Relaxed structures from a DFT study of Ge on Mo's site at the 1/2⟨111⟩ 71° mixed dislocation in Mo (Im-3m)

They can include metastable forms and reference structures, such as a clean host or a free molecule. Learned potentials proposed many of the starting structures, and made any amorphous part.

The defect in the dipole's cell (GeMo608), relaxed in PBEsol with the first 426 atoms held:
609
Lattice="37.2058 0 -0.4518 1.2365 31.0146 0.4354 0 0 8.1315" pbc="T T T"
Mo 36.503 13.11 -0.17
Mo 32.739 15.192 -0.154
Mo 25.064 1.937 -0.149
Mo 32.927 1.933 -0.083
Mo 28.993 4.07 -0.117
Mo 36.82 4.25 -0.085
Mo 21.181 4.267 -0.144
Mo 25.13 6.333 -0.12
Mo 32.86 6.316 -0.112
Mo 17.371 6.608 -0.111
Mo 28.992 8.49 -0.117
Mo 36.648 8.634 -0.127
Mo 21.357 8.67 -0.1
Mo 32.789 10.741 -0.128
Mo 25.204 10.775 -0.101
Mo 28.992 12.929 -0.115
Mo 21.506 13.174 -0.055
Mo 25.257 15.262 -0.067
Mo 13.905 9.036 0.001
Mo 17.725 11.089 -0.047
Mo 21.602 17.72 0.013
Mo 25.364 19.785 -0.009
Mo 10.41 11.468 0.111
Mo 25.914 24.302 0.098
Mo 22.092 26.64 0.133
Mo 6.924 9.01 0.228
Mo 2.95 15.581 0.2
Mo 26.207 28.594 0.22
Mo 22.271 30.952 0.219
Mo 3.434 6.584 0.337
Mo 3.089 11.046 0.273
Mo 30.236 26.26 0.323
Mo 30.23 30.675 0.32
Mo 3.693 2.279 0.429
Mo 7.634 4.643 0.438
Mo 34.261 28.602 0.422
Mo 38.205 30.953 0.424
Mo 34.562 24.32 0.545
Mo 11.747 2.535 0.604
Mo 19.779 2.158 0.719
Mo 15.888 4.507 0.737
Mo 11.963 6.821 0.708
Mo 35.222 15.301 0.719
Mo 35.098 19.82 0.652
Mo 31.366 21.813 0.748
Mo 27.685 1.873 0.775
Mo 35.569 2.031 0.842
Mo 31.592 4.093 0.797
Mo 23.794 4.17 0.767
Mo 27.705 6.286 0.785
Mo 35.445 6.386 0.794
Mo 19.969 6.503 0.786
Mo 31.546 8.502 0.784
Mo 23.896 8.584 0.795
Mo 16.336 8.886 0.841
Mo 27.727 10.72 0.792
Mo 35.31 10.815 0.764
Mo 20.198 10.967 0.831
Mo 31.505 12.939 0.774
Mo 23.987 13.062 0.827
Mo 27.742 15.172 0.808
Mo 31.481 17.376 0.753
Mo 27.792 19.628 0.838
Mo 20.321 15.509 0.894
Mo 24.059 17.587 0.887
Mo 24.305 22.133 0.948
Mo 9.275 9.206 1.041
Mo 12.848 11.391 0.952
Mo 1.182 26.657 0.961
Mo 5.542 11.198 1.137
Mo 1.664 17.777 1.082
Mo 28.678 24.198 1.081
Mo 24.753 26.512 1.052
Mo 20.862 28.861 1.069
Mo 24.936 30.825 1.146
Mo 6.079 6.699 1.244
Mo 1.978 8.735 1.219
Mo 1.771 13.242 1.159
Mo 28.894 28.484 1.185
Mo 2.253 4.361 1.279
Mo 32.871 30.719 1.268
Mo 2.436 0.066 1.365
Mo 6.379 2.417 1.367
Mo 33.007 26.376 1.351
Mo 36.948 28.74 1.36
Mo 10.405 4.759 1.465
Mo 37.551 19.973 1.516
Mo 37.207 24.435 1.452
Mo 18.37 0.067 1.57
Mo 22.428 2.039 1.639
Mo 14.434 2.425 1.569
Mo 37.691 15.438 1.589
Mo 33.953 17.482 1.607
Mo 33.717 22.009 1.561
Mo 30.302 1.872 1.702
Mo 26.396 4.1 1.68
Mo 34.199 4.157 1.712
Mo 18.549 4.379 1.656
Mo 30.28 6.28 1.691
Mo 22.553 6.41 1.687
Mo 14.726 6.717 1.691
Mo 26.442 8.519 1.693
Mo 34.1 8.553 1.686
Mo 18.83 8.77 1.719
Mo 30.258 10.707 1.687
Mo 22.694 10.862 1.719
Mo 26.483 12.975 1.71
Mo 34.012 13.005 1.66
Mo 30.241 15.144 1.683
Mo 30.231 19.551 1.678
Mo 15.277 11.234 1.798
Mo 19.039 13.299 1.776
Mo 22.786 15.382 1.77
Mo 26.517 17.452 1.752
Mo 22.916 19.93 1.836
Mo 26.736 21.983 1.788
Mo 11.562 9.219 1.891
Mo 23.269 24.411 1.9
Mo 7.973 11.368 1.982
Mo 4.231 13.387 2.03
Mo 27.464 26.366 2.005
Mo 23.527 28.731 1.992
Mo 0.83 6.478 2.149
Mo 4.482 8.855 2.097
Mo 0.609 10.919 2.105
Mo 27.591 30.718 2.084
Mo 1.02 2.149 2.216
Mo 4.919 4.491 2.198
Mo 8.834 6.815 2.218
Mo 31.571 28.487 2.169
Mo 35.532 30.827 2.206
Mo 9.07 2.532 2.331
Mo 31.807 24.203 2.282
Mo 35.722 26.528 2.302
Mo 36.159 22.164 2.403
Mo 17.114 2.289 2.507
Mo 13.177 4.653 2.495
Mo 36.503 13.11 2.54
Mo 36.41 17.632 2.47
Mo 32.668 19.651 2.517
Mo 25.064 1.937 2.562
Mo 32.927 1.933 2.628
Mo 28.993 4.07 2.593
Mo 36.82 4.25 2.625
Mo 21.181 4.267 2.567
Mo 25.13 6.333 2.59
Mo 32.86 6.316 2.599
Mo 17.371 6.608 2.6
Mo 28.992 8.49 2.594
Mo 36.648 8.634 2.584
Mo 21.357 8.67 2.61
Mo 32.789 10.741 2.583
Mo 25.204 10.775 2.61
Mo 28.992 12.929 2.596
Mo 32.739 15.192 2.556
Mo 25.257 15.262 2.644
Mo 28.991 17.365 2.607
Mo 29.079 21.8 2.609
Mo 13.905 9.036 2.712
Mo 17.725 11.089 2.663
Mo 21.506 13.174 2.656
Mo 21.602 17.72 2.723
Mo 25.364 19.785 2.702
Mo 2.414 28.87 2.735
Mo 10.41 11.467 2.822
Mo 25.915 24.302 2.808
Mo 22.092 26.64 2.843
Mo 6.924 9.01 2.939
Mo 2.95 15.581 2.911
Mo 26.207 28.594 2.931
Mo 22.271 30.952 2.93
Mo 3.434 6.584 3.047
Mo 3.089 11.046 2.983
Mo 30.236 26.26 3.034
Mo 30.23 30.675 3.031
Mo 3.693 2.279 3.139
Mo 7.634 4.643 3.148
Mo 34.261 28.602 3.132
Mo 38.205 30.953 3.135
Mo 11.747 2.535 3.315
Mo 34.562 24.32 3.256
Mo 19.779 2.158 3.43
Mo 15.888 4.507 3.448
Mo 11.963 6.821 3.419
Mo 35.222 15.301 3.429
Mo 35.098 19.82 3.363
Mo 27.685 1.873 3.485
Mo 31.592 4.093 3.508
Mo 23.794 4.17 3.477
Mo 27.705 6.286 3.495
Mo 35.445 6.386 3.505
Mo 19.969 6.503 3.497
Mo 31.546 8.502 3.495
Mo 23.896 8.584 3.505
Mo 27.727 10.72 3.502
Mo 35.31 10.815 3.475
Mo 20.198 10.967 3.542
Mo 31.505 12.939 3.485
Mo 23.987 13.062 3.537
Mo 27.742 15.172 3.518
Mo 31.481 17.376 3.464
Mo 27.792 19.628 3.548
Mo 31.366 21.813 3.458
Mo 35.569 2.031 3.553
Mo 16.336 8.886 3.552
Mo 20.321 15.509 3.605
Mo 24.059 17.587 3.598
Mo 12.848 11.391 3.662
Mo 24.305 22.133 3.658
Mo 1.182 26.657 3.671
Mo 9.274 9.205 3.752
Mo 5.542 11.198 3.848
Mo 1.664 17.777 3.792
Mo 28.677 24.197 3.791
Mo 24.753 26.512 3.762
Mo 20.862 28.861 3.78
Mo 1.978 8.735 3.929
Mo 1.771 13.242 3.869
Mo 28.894 28.484 3.895
Mo 24.936 30.825 3.857
Mo 2.253 4.361 3.99
Mo 6.079 6.699 3.954
Mo 32.871 30.719 3.978
Mo 2.436 0.066 4.075
Mo 6.379 2.417 4.078
Mo 33.007 26.376 4.062
Mo 36.948 28.74 4.071
Mo 10.405 4.759 4.176
Mo 37.551 19.973 4.227
Mo 37.207 24.435 4.163
Mo 18.37 0.067 4.28
Mo 22.428 2.039 4.349
Mo 14.434 2.425 4.279
Mo 37.691 15.438 4.299
Mo 33.953 17.482 4.318
Mo 33.717 22.009 4.271
Mo 30.302 1.872 4.413
Mo 26.396 4.1 4.39
Mo 34.199 4.157 4.423
Mo 18.549 4.379 4.367
Mo 30.28 6.28 4.402
Mo 22.553 6.41 4.398
Mo 14.726 6.717 4.402
Mo 26.442 8.519 4.404
Mo 34.1 8.553 4.396
Mo 18.83 8.77 4.429
Mo 30.258 10.707 4.397
Mo 22.694 10.862 4.429
Mo 26.483 12.975 4.42
Mo 34.012 13.005 4.37
Mo 30.241 15.144 4.393
Mo 30.231 19.551 4.388
Mo 15.277 11.234 4.509
Mo 19.039 13.299 4.487
Mo 22.786 15.382 4.48
Mo 26.517 17.452 4.462
Mo 22.916 19.93 4.547
Mo 26.736 21.983 4.498
Mo 11.562 9.219 4.602
Mo 23.269 24.411 4.61
Mo 7.973 11.368 4.693
Mo 4.231 13.387 4.741
Mo 27.464 26.366 4.715
Mo 23.527 28.731 4.703
Mo 4.482 8.855 4.808
Mo 0.609 10.919 4.816
Mo 27.591 30.718 4.794
Mo 1.02 2.149 4.926
Mo 4.919 4.491 4.909
Mo 0.83 6.478 4.86
Mo 8.834 6.815 4.928
Mo 31.571 28.487 4.879
Mo 35.532 30.827 4.917
Mo 9.07 2.532 5.041
Mo 31.806 24.204 4.992
Mo 35.722 26.528 5.012
Mo 36.159 22.164 5.113
Mo 17.114 2.289 5.218
Mo 13.177 4.653 5.205
Mo 36.41 17.632 5.18
Mo 32.668 19.651 5.228
Mo 25.064 1.937 5.272
Mo 32.927 1.933 5.338
Mo 28.993 4.07 5.304
Mo 36.82 4.25 5.336
Mo 21.181 4.267 5.277
Mo 25.13 6.333 5.301
Mo 32.86 6.316 5.309
Mo 17.371 6.608 5.31
Mo 28.992 8.49 5.304
Mo 36.648 8.634 5.294
Mo 21.357 8.67 5.321
Mo 32.788 10.741 5.293
Mo 25.204 10.775 5.32
Mo 28.992 12.929 5.307
Mo 36.503 13.11 5.251
Mo 32.739 15.192 5.267
Mo 28.991 17.365 5.318
Mo 29.079 21.8 5.319
Mo 13.905 9.036 5.422
Mo 17.725 11.089 5.374
Mo 21.506 13.174 5.366
Mo 25.257 15.262 5.354
Mo 21.602 17.721 5.434
Mo 25.364 19.785 5.412
Mo 2.414 28.87 5.445
Mo 10.41 11.467 5.532
Mo 25.914 24.302 5.519
Mo 6.924 9.01 5.649
Mo 2.95 15.581 5.621
Mo 22.092 26.64 5.554
Mo 26.207 28.594 5.641
Mo 22.271 30.952 5.64
Mo 3.089 11.046 5.694
Mo 30.235 26.26 5.744
Mo 30.23 30.675 5.741
Mo 3.693 2.279 5.85
Mo 3.434 6.584 5.758
Mo 34.261 28.602 5.843
Mo 38.205 30.953 5.845
Mo 7.634 4.642 5.859
Mo 11.747 2.535 6.025
Mo 34.561 24.32 5.966
Mo 19.779 2.158 6.14
Mo 11.963 6.821 6.129
Mo 35.222 15.301 6.14
Mo 35.098 19.82 6.073
Mo 27.685 1.873 6.196
Mo 31.592 4.093 6.218
Mo 23.794 4.17 6.188
Mo 15.888 4.507 6.158
Mo 27.705 6.286 6.206
Mo 35.445 6.386 6.215
Mo 19.969 6.503 6.207
Mo 31.546 8.502 6.205
Mo 23.896 8.584 6.216
Mo 27.727 10.72 6.213
Mo 35.31 10.815 6.185
Mo 31.505 12.939 6.195
Mo 23.987 13.062 6.248
Mo 27.742 15.172 6.229
Mo 31.481 17.376 6.174
Mo 31.366 21.813 6.169
Mo 35.569 2.031 6.263
Mo 16.336 8.886 6.262
Mo 20.198 10.967 6.252
Mo 20.321 15.509 6.315
Mo 24.059 17.587 6.308
Mo 27.792 19.628 6.259
Mo 12.848 11.39 6.373
Mo 24.305 22.133 6.369
Mo 1.182 26.657 6.382
Mo 9.274 9.206 6.463
Mo 1.664 17.777 6.503
Mo 28.677 24.197 6.502
Mo 24.753 26.512 6.473
Mo 20.862 28.861 6.49
Mo 1.978 8.735 6.64
Mo 5.542 11.198 6.558
Mo 1.771 13.242 6.58
Mo 28.894 28.484 6.606
Mo 24.936 30.826 6.567
Mo 2.253 4.361 6.7
Mo 6.079 6.699 6.665
Mo 32.871 30.719 6.689
Mo 2.436 0.066 6.786
Mo 6.379 2.417 6.789
Mo 33.007 26.376 6.772
Mo 36.948 28.74 6.781
Mo 10.405 4.758 6.887
Mo 37.551 19.973 6.937
Mo 37.207 24.435 6.873
Mo 18.37 0.067 6.991
Mo 14.434 2.425 6.99
Mo 37.691 15.438 7.009
Mo 33.953 17.482 7.028
Mo 33.717 22.009 6.981
Mo 30.302 1.872 7.124
Mo 22.428 2.039 7.06
Mo 26.396 4.1 7.101
Mo 34.199 4.157 7.134
Mo 18.549 4.379 7.078
Mo 30.28 6.28 7.113
Mo 22.553 6.41 7.109
Mo 14.726 6.717 7.113
Mo 26.442 8.519 7.115
Mo 34.1 8.553 7.107
Mo 18.83 8.77 7.14
Mo 30.258 10.707 7.108
Mo 22.694 10.862 7.14
Mo 26.483 12.975 7.131
Mo 34.012 13.005 7.081
Mo 30.241 15.144 7.104
Mo 30.231 19.551 7.098
Mo 15.277 11.234 7.22
Mo 19.039 13.299 7.198
Mo 22.786 15.382 7.191
Mo 26.517 17.452 7.172
Mo 26.736 21.983 7.208
Mo 11.562 9.219 7.313
Mo 22.916 19.93 7.257
Mo 23.269 24.411 7.32
Mo 7.973 11.368 7.404
Mo 27.464 26.366 7.425
Mo 23.527 28.731 7.413
Mo 4.482 8.855 7.519
Mo 0.609 10.919 7.527
Mo 4.231 13.387 7.452
Mo 27.591 30.718 7.504
Mo 1.02 2.149 7.637
Mo 4.919 4.491 7.62
Mo 0.83 6.478 7.571
Mo 8.834 6.815 7.639
Mo 31.571 28.487 7.589
Mo 35.532 30.827 7.627
Mo 31.807 24.204 7.702
Mo 35.722 26.528 7.722
Mo 9.07 2.532 7.752
Mo 36.159 22.164 7.823
Mo 17.114 2.289 7.929
Mo 13.177 4.653 7.916
Mo 36.41 17.632 7.89
Mo 32.668 19.651 7.938
Mo 28.991 17.365 8.028
Mo 29.078 21.8 8.029
Mo 2.414 28.87 8.156
Mo 14.124 13.567 0.037
Mo 17.855 15.637 0.018
Mo 10.4 15.875 0.106
Mo 21.809 22.249 0.071
Mo 6.689 13.538 0.183
Mo 7.77 0.299 0.522
Mo 15.707 0.195 0.642
Mo 16.582 13.431 0.901
Mo 5.073 28.987 0.947
Mo 9.16 13.643 1.036
Mo 12.899 15.849 0.979
Mo 16.653 17.958 0.961
Mo 9.137 18.079 1.013
Mo 20.442 20.053 0.958
Mo 5.334 20.206 1.023
Mo 12.923 20.28 0.986
Mo 1.455 22.284 1.021
Mo 16.745 22.434 0.993
Mo 9.075 22.514 0.992
Mo 20.671 24.515 1.003
Mo 5.199 24.631 0.993
Mo 12.946 24.748 0.991
Mo 16.844 26.848 1.02
Mo 9.05 26.924 0.99
Mo 12.956 29.142 1.012
Mo 5.42 15.718 1.071
Mo 10.411 0.343 1.468
Mo 19.135 17.845 1.843
Mo 11.65 13.654 1.892
Mo 7.904 15.83 1.944
Mo 15.383 15.76 1.854
Mo 11.65 18.086 1.903
Mo 15.44 20.241 1.89
Mo 7.85 20.276 1.916
Mo 19.28 22.349 1.89
Mo 3.998 22.385 1.913
Ge 11.649 22.529 1.905
Mo 7.779 24.704 1.899
Mo 15.513 24.687 1.908
Mo 3.822 26.768 1.873
Mo 19.459 26.752 1.932
Mo 11.649 26.95 1.905
Mo 7.717 29.082 1.873
Mo 15.575 29.078 1.934
Mo 4.139 17.909 1.959
Mo 5.108 0.193 2.293
Mo 13.05 0.3 2.415
Mo 14.124 13.568 2.747
Mo 17.855 15.637 2.728
Mo 10.399 15.877 2.817
Mo 6.632 18.015 2.84
Mo 14.159 18.042 2.79
Mo 2.827 20.101 2.845
Mo 17.946 20.159 2.781
Mo 10.376 20.293 2.824
Mo 21.813 22.249 2.781
Mo 6.542 22.465 2.813
Mo 14.22 22.496 2.816
Mo 2.606 24.54 2.801
Mo 18.086 24.608 2.812
Mo 10.349 24.754 2.818
Mo 6.445 26.861 2.787
Mo 14.244 26.917 2.819
Mo 10.34 29.144 2.797
Mo 6.687 13.535 2.893
Mo 18.212 28.979 2.859
Mo 7.77 0.3 3.232
Mo 15.704 0.192 3.352
Mo 16.581 13.433 3.611
Mo 9.16 13.642 3.746
Mo 12.899 15.847 3.691
Mo 16.654 17.957 3.673
Mo 9.137 18.082 3.725
Mo 20.444 20.052 3.668
Mo 5.333 20.205 3.734
Mo 12.904 20.316 3.696
Mo 1.459 22.283 3.731
Mo 16.743 22.435 3.705
Mo 9.12 22.516 3.701
Mo 20.672 24.515 3.713
Mo 5.199 24.632 3.704
Mo 12.922 24.709 3.699
Mo 16.845 26.848 3.731
Mo 9.052 26.923 3.703
Mo 5.072 28.987 3.657
Mo 12.956 29.143 3.723
Mo 5.419 15.718 3.781
Mo 10.41 0.342 4.179
Mo 11.649 13.655 4.604
Mo 15.384 15.758 4.566
Mo 19.134 17.846 4.555
Mo 11.651 18.089 4.615
Mo 15.437 20.242 4.601
Mo 7.852 20.277 4.628
Mo 19.287 22.349 4.603
Mo 3.996 22.385 4.625
Mo 11.648 22.527 4.64
Mo 7.78 24.701 4.611
Mo 15.512 24.685 4.62
Mo 3.823 26.768 4.585
Mo 19.459 26.751 4.643
Mo 11.648 26.948 4.616
Mo 7.714 29.088 4.585
Mo 15.575 29.079 4.646
Mo 7.901 15.824 4.656
Mo 4.14 17.909 4.67
Mo 5.111 0.19 5.003
Mo 13.05 0.303 5.124
Mo 17.857 15.636 5.438
Mo 14.124 13.565 5.457
Mo 10.398 15.878 5.525
Mo 6.634 18.016 5.548
Mo 14.152 18.055 5.494
Mo 17.946 20.161 5.489
Mo 10.382 20.307 5.525
Mo 21.809 22.249 5.491
Mo 6.556 22.465 5.516
Mo 14.203 22.498 5.518
Mo 2.603 24.542 5.51
Mo 18.084 24.606 5.521
Mo 10.359 24.741 5.521
Mo 6.447 26.861 5.495
Mo 14.236 26.906 5.522
Mo 10.339 29.141 5.506
Mo 6.689 13.537 5.603
Mo 2.825 20.099 5.554
Mo 18.215 28.98 5.568
Mo 7.77 0.302 5.944
Mo 15.704 0.192 6.064
Mo 16.581 13.433 6.323
Mo 12.9 15.851 6.403
Mo 16.65 17.959 6.384
Mo 9.143 18.091 6.441
Mo 20.444 20.05 6.381
Mo 5.334 20.208 6.446
Mo 12.915 20.294 6.415
Mo 1.459 22.283 6.443
Mo 16.731 22.435 6.421
Mo 9.092 22.515 6.422
Mo 20.674 24.516 6.426
Mo 5.201 24.63 6.416
Mo 12.938 24.734 6.419
Mo 16.842 26.848 6.443
Mo 9.058 26.914 6.419
Mo 5.07 28.987 6.369
Mo 12.956 29.14 6.435
Mo 9.16 13.641 6.459
Mo 5.417 15.717 6.493
Mo 10.411 0.342 6.889
Mo 11.65 13.655 7.312
Mo 15.385 15.755 7.274
Mo 19.134 17.845 7.263
Mo 11.649 18.089 7.322
Mo 15.438 20.242 7.308
Mo 7.853 20.276 7.336
Mo 19.282 22.35 7.311
Mo 3.991 22.385 7.332
Mo 11.649 22.528 7.301
Mo 7.78 24.702 7.319
Mo 15.512 24.684 7.328
Mo 3.822 26.768 7.294
Mo 11.648 26.948 7.324
Mo 7.717 29.084 7.293
Mo 7.903 15.828 7.364
Mo 4.14 17.909 7.379
Mo 19.458 26.751 7.352
Mo 15.579 29.084 7.354
Mo 5.11 0.19 7.715
Mo 13.05 0.301 7.836
Mo 14.157 18.046 8.21
Mo 17.947 20.158 8.201
Mo 10.395 20.331 8.246
Mo 6.544 22.466 8.233
Mo 14.174 22.499 8.239
Mo 2.605 24.54 8.223
Mo 18.086 24.609 8.232
Mo 10.373 24.717 8.24
Mo 6.444 26.861 8.208
Mo 14.243 26.917 8.238
Mo 10.34 29.145 8.218
Mo 6.631 18.015 8.26
Mo 2.826 20.1 8.267
Mo 18.213 28.98 8.28
